Relaxed structures from a DFT study of the aqueous oxidation of the Ge-H bond of GeH(SiH3)2-H (a cluster model of SiGe) by HO2⁻; 3 further explicit waters

They can include metastable forms and fragments. Learned potentials proposed many of the starting structures.

The reactants' complex (1 Ge, 15 H, 5 O and 2 Si atoms, charge -1, singlet), relaxed in B3LYP-D4 in a continuum of water:
23
pbc="F F F"
Si -2.342 0.617 0.651
Ge -0.591 1.897 1.657
Si 1.301 2.295 0.251
H -0.117 1.198 2.953
O 0.688 -1.383 -0.651
O 2.077 -1.564 -1.076
O -0.369 0.017 -2.607
O -0.454 -3.667 -1.305
O 0.81 -1.756 1.95
H -2.793 1.275 -0.602
H -3.499 0.548 1.583
H -1.906 -0.766 0.341
H -1.18 3.264 2.079
H 2.062 3.477 0.738
H 0.866 2.564 -1.145
H 2.218 1.126 0.242
H 2.503 -0.746 -0.768
H -0.126 0.943 -2.458
H 0.041 -0.488 -1.835
H -0.009 -2.792 -1.073
H -0.661 -3.594 -2.248
H 0.731 -0.884 2.364
H 0.748 -1.579 0.959

The products' complex (1 Ge, 15 H, 5 O and 2 Si atoms, charge -1, singlet), relaxed in B3LYP-D4 in a continuum of water:
23
pbc="F F F"
Si 1.609 2.298 -1.124
Ge 0.187 0.378 -1.394
Si -2.13 0.968 -1.134
H 2.194 -1.01 0.083
O 3.188 -1.137 0.237
O 0.621 -0.828 -0.148
O -2.242 -1.374 2.161
O -1.093 -2.766 0.017
O 0.109 0.161 2.214
H 1.223 3.396 -2.052
H 3.036 1.962 -1.374
H 1.495 2.811 0.268
H 0.402 -0.235 -2.808
H -2.352 1.629 0.18
H -3.003 -0.234 -1.201
H -2.561 1.913 -2.201
H -0.386 -2.033 -0.073
H -1.485 -0.757 2.281
H -1.932 -1.948 1.424
H 3.398 -0.551 0.979
H -0.607 -3.557 0.29
H 0.333 -0.2 1.289
H -0.004 1.114 2.086
